Relaxed structures from a DFT study of hexafluorobutadiene adsorbed on dried amorphous SiO2, with strained, exposed Si and 1.4 free OH per nm²

They can include metastable forms and reference structures, such as a clean host or a free molecule. Learned potentials proposed many of the starting structures, and made any amorphous part.

A slab (C4F6H8O58Si29), relaxed in r2SCAN+rVV10 with the first 34 atoms held:
105
Lattice="12.0481 0 0 -0.1842 12.0409 0 0 0 31" pbc="T T F"
H 6.495 8.504 5
H 1.397 2.37 5.221
H 5.891 4.253 5.189
H 11.44 11.547 5.236
O 0.269 11.591 5.618
O 0.771 2.226 5.933
O 8.161 3.645 6.092
H 10.633 4.226 6.212
Si 6.606 3.958 6.436
Si 6.571 8.685 6.449
Si 0.771 0.764 6.654
O 7.192 10.182 6.744
H 2.94 4.14 6.884
Si 9.444 3.98 7.027
O 5.941 2.668 7.147
O 7.549 7.546 7.092
O 5.076 8.57 7.086
O 2.237 0.405 7.21
O 6.488 5.182 7.481
O 9.145 0.083 7.704
O 11.695 0.874 7.784
O 9.067 5.368 7.81
O 3.884 10.753 7.875
O 9.703 2.679 7.951
Si 7.654 6.183 7.968
Si 7.948 10.878 8
Si 3.326 0.06 8.346
Si 10.2 1.178 8.301
Si 4.285 9.267 8.312
O 8.806 9.659 8.647
O 2.967 8.441 8.835
O 6.863 11.426 9.101
O 5.329 9.28 9.562
O 2.308 11.819 9.685
Si 2.97 4.294 8.353
O 3.07 5.884 8.537
Si 5.339 2.505 8.635
O 4.488 1.138 8.652
O 4.322 3.689 9
O 1.731 3.641 9.196
O 7.405 6.395 9.557
Si 2.854 7.048 9.607
O 6.578 2.659 9.664
O 10.48 1.082 9.868
O 1.394 6.805 10.271
Si 9.107 9.527 10.28
O 9.169 3.252 10.526
O 4.074 7.145 10.681
O 10.521 10.165 10.74
Si 7.074 11.628 10.681
O 8.129 0.939 10.816
Si 7.741 2.513 10.752
Si 1.355 3.321 10.753
O 9.019 7.996 10.783
Si 10.451 2.304 10.916
O 11.797 3.178 10.884
Si 7.75 7.003 11.02
Si 5.055 8.425 10.959
O 7.948 10.337 11.085
Si 2.027 0.289 11.161
O 2.064 1.928 11.215
F 5.47 4.929 11.426
O 6.456 7.858 11.516
O 0.316 11.899 11.501
O 5.804 11.953 11.648
O 1.781 4.629 11.662
Si 1.204 6.171 11.755
O 4.339 9.405 12.016
Si 11.341 10.75 12.021
F 4.357 3.208 12.147
O 7.268 2.938 12.211
O 8.097 5.901 12.162
O 10.201 1.603 12.332
O 2.831 11.645 12.254
C 4.738 4.436 12.39
O 11.746 6.118 12.353
O 0.229 9.544 12.568
O 1.954 7.298 12.683
Si 3.624 10.449 13.025
Si 9.352 0.526 13.246
O 10.278 11.338 13.159
Si 6.273 0.098 13.284
O 7.71 11.737 13.303
Si 1.22 8.575 13.422
C 4.397 5.124 13.485
F 4.806 6.413 13.559
Si 7.571 2.642 13.78
Si 8.307 5.703 13.782
O 2.488 9.559 13.863
O 4.864 11.191 13.865
O 6.283 1.584 14.017
Si 11.447 6.34 13.96
O 9.855 6.079 14.147
O 8.856 1.741 14.283
O 7.855 4.177 14.284
H 6.501 6.834 14.436
O 0.12 7.774 14.378
C 3.653 4.636 14.614
O 7.442 6.776 14.618
F 3.568 3.3 14.729
O 0.199 5.248 14.861
H 11.833 4.394 14.998
C 3.067 5.374 15.563
F 3.02 6.684 15.565
F 2.495 4.851 16.615

A slab (C4F6H8O58Si29), relaxed in r2SCAN+rVV10 with the first 34 atoms held:
105
Lattice="12.0481 0 0 -0.1842 12.0409 0 0 0 31" pbc="T T F"
H 6.495 8.504 5
H 1.397 2.37 5.221
H 5.891 4.253 5.189
H 11.44 11.547 5.236
O 0.269 11.591 5.618
O 0.771 2.226 5.933
O 8.161 3.645 6.092
H 10.633 4.226 6.212
Si 6.606 3.958 6.436
Si 6.571 8.685 6.449
Si 0.771 0.764 6.654
O 7.192 10.182 6.744
H 2.94 4.14 6.884
Si 9.444 3.98 7.027
O 5.941 2.668 7.147
O 7.549 7.546 7.092
O 5.076 8.57 7.086
O 2.237 0.405 7.21
O 6.488 5.182 7.481
O 9.145 0.083 7.704
O 11.695 0.874 7.784
O 9.067 5.368 7.81
O 3.884 10.753 7.875
O 9.703 2.679 7.951
Si 7.654 6.183 7.968
Si 7.948 10.878 8
Si 3.326 0.06 8.346
Si 10.2 1.178 8.301
Si 4.285 9.267 8.312
O 8.806 9.659 8.647
O 2.967 8.441 8.835
O 6.863 11.426 9.101
O 5.329 9.28 9.562
O 2.308 11.819 9.685
Si 2.977 4.297 8.352
O 3.07 5.889 8.518
Si 5.339 2.506 8.633
O 4.484 1.142 8.653
O 4.336 3.702 8.989
O 1.746 3.647 9.209
O 7.401 6.396 9.556
Si 2.859 7.041 9.602
O 6.586 2.647 9.654
O 10.463 1.076 9.87
O 1.399 6.794 10.264
Si 9.112 9.53 10.276
O 9.166 3.246 10.54
O 4.092 7.122 10.666
O 10.526 10.169 10.729
Si 7.069 11.623 10.682
Si 7.732 2.517 10.76
Si 1.363 3.324 10.764
O 9.02 7.999 10.781
O 8.114 0.939 10.86
Si 10.453 2.3 10.919
O 11.802 3.167 10.874
Si 7.749 7.006 11.015
Si 5.052 8.416 10.955
O 7.955 10.339 11.085
Si 2.029 0.291 11.163
O 2.074 1.93 11.224
O 6.459 7.864 11.52
O 0.315 11.906 11.499
O 5.794 11.924 11.647
O 1.765 4.633 11.681
F 4.358 3.53 11.824
Si 1.191 6.174 11.753
O 4.32 9.385 12.013
Si 11.337 10.758 12.014
O 7.228 2.973 12.2
O 8.108 5.91 12.154
O 10.213 1.598 12.336
O 11.728 6.128 12.344
O 2.83 11.636 12.252
F 5.37 5.278 12.623
O 0.214 9.553 12.572
O 1.934 7.314 12.669
C 4.644 4.221 12.897
Si 3.613 10.434 13.023
O 10.257 11.332 13.145
Si 9.332 0.524 13.229
Si 6.263 0.075 13.281
O 7.699 11.712 13.32
Si 1.202 8.579 13.42
Si 7.536 2.648 13.765
Si 8.278 5.692 13.773
O 2.472 9.558 13.866
O 4.86 11.164 13.866
O 6.264 1.569 13.991
Si 11.426 6.344 13.952
C 4.23 3.9 14.122
O 9.82 6.129 14.135
O 8.825 1.748 14.249
F 3.496 2.779 14.262
O 7.84 4.177 14.282
O 0.102 7.776 14.375
O 7.271 6.649 14.609
F 4.028 6.773 14.614
H 7.438 7.594 14.597
H 11.822 4.374 14.944
O 0.162 5.247 14.852
C 4.555 4.615 15.326
C 4.494 5.933 15.506
F 5.039 3.86 16.337
F 4.915 6.54 16.583

A slab (C4F6H8O58Si29), relaxed in r2SCAN+rVV10 with the first 34 atoms held:
105
Lattice="12.0481 0 0 -0.1842 12.0409 0 0 0 31" pbc="T T F"
H 6.495 8.504 5
H 1.397 2.37 5.221
H 5.891 4.253 5.189
H 11.44 11.547 5.236
O 0.269 11.591 5.618
O 0.771 2.226 5.933
O 8.161 3.645 6.092
H 10.633 4.226 6.212
Si 6.606 3.958 6.436
Si 6.571 8.685 6.449
Si 0.771 0.764 6.654
O 7.192 10.182 6.744
H 2.94 4.14 6.884
Si 9.444 3.98 7.027
O 5.941 2.668 7.147
O 7.549 7.546 7.092
O 5.076 8.57 7.086
O 2.237 0.405 7.21
O 6.488 5.182 7.481
O 9.145 0.083 7.704
O 11.695 0.874 7.784
O 9.067 5.368 7.81
O 3.884 10.753 7.875
O 9.703 2.679 7.951
Si 7.654 6.183 7.968
Si 7.948 10.878 8
Si 3.326 0.06 8.346
Si 10.2 1.178 8.301
Si 4.285 9.267 8.312
O 8.806 9.659 8.647
O 2.967 8.441 8.835
O 6.863 11.426 9.101
O 5.329 9.28 9.562
O 2.308 11.819 9.685
Si 2.98 4.295 8.352
O 3.075 5.886 8.519
Si 5.34 2.506 8.634
O 4.484 1.142 8.651
O 4.331 3.695 9.008
O 1.741 3.643 9.197
O 7.398 6.4 9.554
Si 2.861 7.041 9.599
O 6.588 2.65 9.65
O 10.471 1.079 9.87
O 1.396 6.797 10.253
Si 9.107 9.528 10.28
O 9.172 3.25 10.525
Si 7.74 2.519 10.75
O 4.088 7.123 10.669
O 10.521 10.169 10.735
Si 7.07 11.627 10.681
O 8.121 0.94 10.843
Si 1.365 3.323 10.753
O 9.013 7.997 10.786
Si 10.454 2.304 10.916
O 11.808 3.166 10.876
Si 7.741 7.005 11.018
Si 5.049 8.418 10.956
O 7.949 10.339 11.086
Si 2.028 0.295 11.161
O 2.091 1.938 11.224
O 6.449 7.857 11.523
O 0.311 11.916 11.498
O 5.791 11.94 11.639
O 1.776 4.636 11.663
Si 1.191 6.178 11.74
O 4.32 9.393 12.011
Si 11.333 10.765 12.017
O 8.074 5.888 12.148
O 7.242 2.97 12.191
O 10.205 1.615 12.337
O 11.729 6.12 12.327
O 2.823 11.641 12.254
F 4.569 4.11 12.382
O 0.217 9.565 12.579
O 1.931 7.314 12.662
Si 3.61 10.438 13.022
O 10.255 11.349 13.144
Si 9.329 0.538 13.23
Si 6.254 0.094 13.274
O 7.69 11.739 13.31
Si 1.199 8.578 13.421
C 3.929 4.329 13.501
F 4.748 6.476 13.64
Si 7.534 2.658 13.756
Si 8.285 5.702 13.769
F 3.221 3.3 13.884
Si 11.432 6.329 13.938
O 2.473 9.557 13.863
O 4.851 11.184 13.86
O 6.245 1.595 13.984
O 9.841 6.055 14.13
C 4.014 5.467 14.19
O 8.819 1.76 14.255
O 7.806 4.187 14.281
H 6.496 6.877 14.368
O 0.089 7.769 14.359
O 7.428 6.794 14.59
O 0.202 5.232 14.82
H 11.845 4.369 14.919
C 3.422 5.744 15.465
F 2.758 6.912 15.586
C 3.467 4.937 16.526
F 4.127 3.804 16.554
F 2.837 5.17 17.646

A slab (C4F6H8O58Si29), relaxed in r2SCAN+rVV10 with the first 34 atoms held:
105
Lattice="12.0481 0 0 -0.1842 12.0409 0 0 0 31" pbc="T T F"
H 6.495 8.504 5
H 1.397 2.37 5.221
H 5.891 4.253 5.189
H 11.44 11.547 5.236
O 0.269 11.591 5.618
O 0.771 2.226 5.933
O 8.161 3.645 6.092
H 10.633 4.226 6.212
Si 6.606 3.958 6.436
Si 6.571 8.685 6.449
Si 0.771 0.764 6.654
O 7.192 10.182 6.744
H 2.94 4.14 6.884
Si 9.444 3.98 7.027
O 5.941 2.668 7.147
O 7.549 7.546 7.092
O 5.076 8.57 7.086
O 2.237 0.405 7.21
O 6.488 5.182 7.481
O 9.145 0.083 7.704
O 11.695 0.874 7.784
O 9.067 5.368 7.81
O 3.884 10.753 7.875
O 9.703 2.679 7.951
Si 7.654 6.183 7.968
Si 7.948 10.878 8
Si 3.326 0.06 8.346
Si 10.2 1.178 8.301
Si 4.285 9.267 8.312
O 8.806 9.659 8.647
O 2.967 8.441 8.835
O 6.863 11.426 9.101
O 5.329 9.28 9.562
O 2.308 11.819 9.685
Si 2.97 4.294 8.353
O 3.07 5.884 8.537
Si 5.339 2.505 8.635
O 4.487 1.139 8.652
O 4.321 3.689 9
O 1.731 3.641 9.196
O 7.405 6.396 9.557
Si 2.854 7.048 9.608
O 6.578 2.659 9.664
O 10.48 1.082 9.868
O 1.393 6.805 10.271
Si 9.107 9.527 10.28
O 9.169 3.252 10.525
O 4.073 7.145 10.681
O 10.52 10.165 10.741
Si 7.074 11.628 10.681
O 8.129 0.939 10.816
Si 7.741 2.513 10.752
Si 1.355 3.321 10.753
O 9.019 7.996 10.783
Si 10.451 2.304 10.916
O 11.797 3.178 10.883
Si 7.75 7.003 11.02
Si 5.055 8.425 10.959
O 7.947 10.336 11.085
Si 2.026 0.289 11.161
O 2.063 1.928 11.216
F 5.475 4.93 11.419
O 6.455 7.857 11.516
O 0.316 11.899 11.501
O 5.804 11.953 11.648
O 1.78 4.629 11.662
Si 1.203 6.171 11.755
O 4.338 9.405 12.016
Si 11.341 10.75 12.021
F 4.359 3.207 12.132
O 7.268 2.938 12.211
O 8.097 5.9 12.162
O 10.2 1.604 12.332
O 2.831 11.645 12.254
C 4.74 4.434 12.38
O 11.745 6.119 12.353
O 0.228 9.544 12.569
O 1.954 7.298 12.683
Si 3.624 10.449 13.025
Si 9.351 0.526 13.246
O 10.277 11.338 13.159
Si 6.273 0.098 13.284
O 7.71 11.738 13.303
Si 1.219 8.575 13.422
C 4.398 5.117 13.477
F 4.807 6.406 13.558
Si 7.571 2.642 13.78
Si 8.306 5.704 13.781
O 2.488 9.559 13.863
O 4.864 11.191 13.865
O 6.282 1.584 14.016
Si 11.445 6.34 13.96
O 9.854 6.081 14.147
O 8.855 1.742 14.282
O 7.854 4.177 14.283
H 6.498 6.83 14.438
O 0.121 7.773 14.379
C 3.651 4.623 14.602
O 7.44 6.776 14.617
F 3.568 3.287 14.711
O 0.195 5.246 14.86
H 11.82 4.397 15.005
C 3.064 5.356 15.554
F 3.014 6.666 15.561
F 2.493 4.828 16.604

A slab (C4F6H8O58Si29), relaxed in r2SCAN+rVV10 with the first 34 atoms held:
105
Lattice="12.0481 0 0 -0.1842 12.0409 0 0 0 31" pbc="T T F"
H 6.495 8.504 5
H 1.397 2.37 5.221
H 5.891 4.253 5.189
H 11.44 11.547 5.236
O 0.269 11.591 5.618
O 0.771 2.226 5.933
O 8.161 3.645 6.092
H 10.633 4.226 6.212
Si 6.606 3.958 6.436
Si 6.571 8.685 6.449
Si 0.771 0.764 6.654
O 7.192 10.182 6.744
H 2.94 4.14 6.884
Si 9.444 3.98 7.027
O 5.941 2.668 7.147
O 7.549 7.546 7.092
O 5.076 8.57 7.086
O 2.237 0.405 7.21
O 6.488 5.182 7.481
O 9.145 0.083 7.704
O 11.695 0.874 7.784
O 9.067 5.368 7.81
O 3.884 10.753 7.875
O 9.703 2.679 7.951
Si 7.654 6.183 7.968
Si 7.948 10.878 8
Si 3.326 0.06 8.346
Si 10.2 1.178 8.301
Si 4.285 9.267 8.312
O 8.806 9.659 8.647
O 2.967 8.441 8.835
O 6.863 11.426 9.101
O 5.329 9.28 9.562
O 2.308 11.819 9.685
Si 2.926 4.262 8.374
Si 5.333 2.518 8.622
O 3 5.856 8.561
O 4.494 1.138 8.661
O 4.296 3.678 9.014
O 1.697 3.561 9.22
O 6.655 2.729 9.524
O 7.402 6.436 9.542
Si 2.87 7.041 9.628
O 10.367 1.008 9.883
Si 9.195 9.561 10.248
O 1.457 6.79 10.379
O 4.139 7.12 10.65
O 10.713 10.026 10.558
O 9.201 3.206 10.733
Si 7.113 11.664 10.686
Si 7.672 2.64 10.751
Si 1.342 3.212 10.788
O 9.036 8.05 10.777
O 7.961 1.066 10.941
Si 10.402 2.124 11.049
O 11.806 2.927 11.009
Si 7.754 7.077 10.982
Si 5.065 8.431 10.956
O 8.174 10.512 11.093
Si 2.095 0.247 11.176
O 2.14 1.874 11.271
O 6.497 7.957 11.497
O 0.396 11.791 11.465
O 1.773 4.513 11.679
O 5.824 11.803 11.673
Si 1.259 6.057 11.819
Si 11.664 10.421 11.797
O 6.942 3.299 12.008
O 4.34 9.358 12.047
O 8.072 5.978 12.109
O 0.659 9.243 12.129
O 2.886 11.586 12.249
O 10.152 1.292 12.425
O 11.772 6.036 12.354
O 2.083 7.048 12.834
Si 3.643 10.401 13.06
O 10.663 10.7 13.073
Si 6.173 0.174 13.278
Si 1.358 8.421 13.362
O 7.608 11.927 13.543
Si 9.114 0.875 13.621
Si 7.148 3.009 13.585
Si 8.162 5.9 13.737
O 6.025 1.759 13.769
Si 11.378 6.348 13.925
O 2.526 9.479 13.89
O 4.829 11.219 13.906
O 8.528 2.314 14.07
O 9.761 6.142 14.081
O 7.369 4.516 14.195
O 0.076 7.811 14.226
F 1.359 0.212 14.293
C 10.572 10.763 14.414
O 7.333 7.061 14.494
H 7.782 7.892 14.665
C 0.652 1.171 14.834
F 9.615 9.884 14.811
C 10.319 0.131 14.899
O 0.055 5.317 14.94
F 1.378 2.244 15.038
F 11.714 10.37 15.032
C 11.403 1.131 15.121
H 11.656 4.499 15.171
F 10.91 2.284 15.643
F 9.484 12.006 16.127

A slab (C4F6H8O58Si29), relaxed in r2SCAN+rVV10 with the first 34 atoms held:
105
Lattice="12.0481 0 0 -0.1842 12.0409 0 0 0 31" pbc="T T F"
H 6.495 8.504 5
H 1.397 2.37 5.221
H 5.891 4.253 5.189
H 11.44 11.547 5.236
O 0.269 11.591 5.618
O 0.771 2.226 5.933
O 8.161 3.645 6.092
H 10.633 4.226 6.212
Si 6.606 3.958 6.436
Si 6.571 8.685 6.449
Si 0.771 0.764 6.654
O 7.192 10.182 6.744
H 2.94 4.14 6.884
Si 9.444 3.98 7.027
O 5.941 2.668 7.147
O 7.549 7.546 7.092
O 5.076 8.57 7.086
O 2.237 0.405 7.21
O 6.488 5.182 7.481
O 9.145 0.083 7.704
O 11.695 0.874 7.784
O 9.067 5.368 7.81
O 3.884 10.753 7.875
O 9.703 2.679 7.951
Si 7.654 6.183 7.968
Si 7.948 10.878 8
Si 3.326 0.06 8.346
Si 10.2 1.178 8.301
Si 4.285 9.267 8.312
O 8.806 9.659 8.647
O 2.967 8.441 8.835
O 6.863 11.426 9.101
O 5.329 9.28 9.562
O 2.308 11.819 9.685
Si 2.924 4.267 8.373
Si 5.331 2.52 8.624
O 3.01 5.86 8.561
O 4.496 1.137 8.661
O 4.29 3.676 9.012
O 1.69 3.577 9.218
O 6.644 2.748 9.539
O 7.402 6.44 9.543
Si 2.874 7.042 9.63
O 10.375 1.006 9.881
Si 9.204 9.559 10.241
O 1.459 6.791 10.377
O 10.733 10.013 10.513
Si 7.68 2.642 10.75
O 9.208 3.209 10.722
O 4.137 7.127 10.657
Si 7.125 11.664 10.683
Si 1.34 3.22 10.785
O 9.037 8.051 10.781
O 7.969 1.068 10.918
Si 10.406 2.124 11.044
O 11.805 2.934 11.005
Si 7.752 7.082 10.983
Si 5.064 8.439 10.957
O 8.192 10.518 11.088
Si 2.091 0.255 11.178
O 2.142 1.881 11.252
O 6.496 7.963 11.501
O 0.392 11.793 11.47
O 1.77 4.517 11.682
O 5.844 11.804 11.68
Si 1.262 6.063 11.819
Si 11.67 10.409 11.762
O 6.981 3.282 12.035
O 4.338 9.382 12.036
O 8.069 5.982 12.112
O 0.688 9.248 12.095
O 2.873 11.613 12.277
O 10.144 1.285 12.411
O 11.773 6.051 12.351
O 2.084 7.054 12.836
O 10.615 10.612 13.015
Si 3.647 10.419 13.061
Si 6.201 0.168 13.285
Si 1.368 8.439 13.346
O 7.639 11.913 13.537
Si 9.146 0.859 13.626
Si 7.197 2.993 13.609
Si 8.172 5.902 13.738
O 6.07 1.748 13.794
Si 11.383 6.385 13.916
O 2.538 9.486 13.885
O 4.846 11.22 13.907
O 8.574 2.295 14.116
O 9.768 6.167 14.077
O 7.415 4.504 14.211
O 0.074 7.85 14.209
C 10.673 10.754 14.354
O 7.328 7.047 14.504
H 7.751 7.897 14.64
F 11.549 0.937 14.714
C 10.415 0.118 14.842
F -0.125 10.504 14.827
F 9.839 9.832 14.91
O 0.069 5.376 14.95
H 11.699 4.531 15.131
C 9.963 0.123 16.258
F 8.624 0.133 16.435
C 10.734 0.14 17.34
F 12.042 0.112 17.31
F 10.268 0.21 18.562
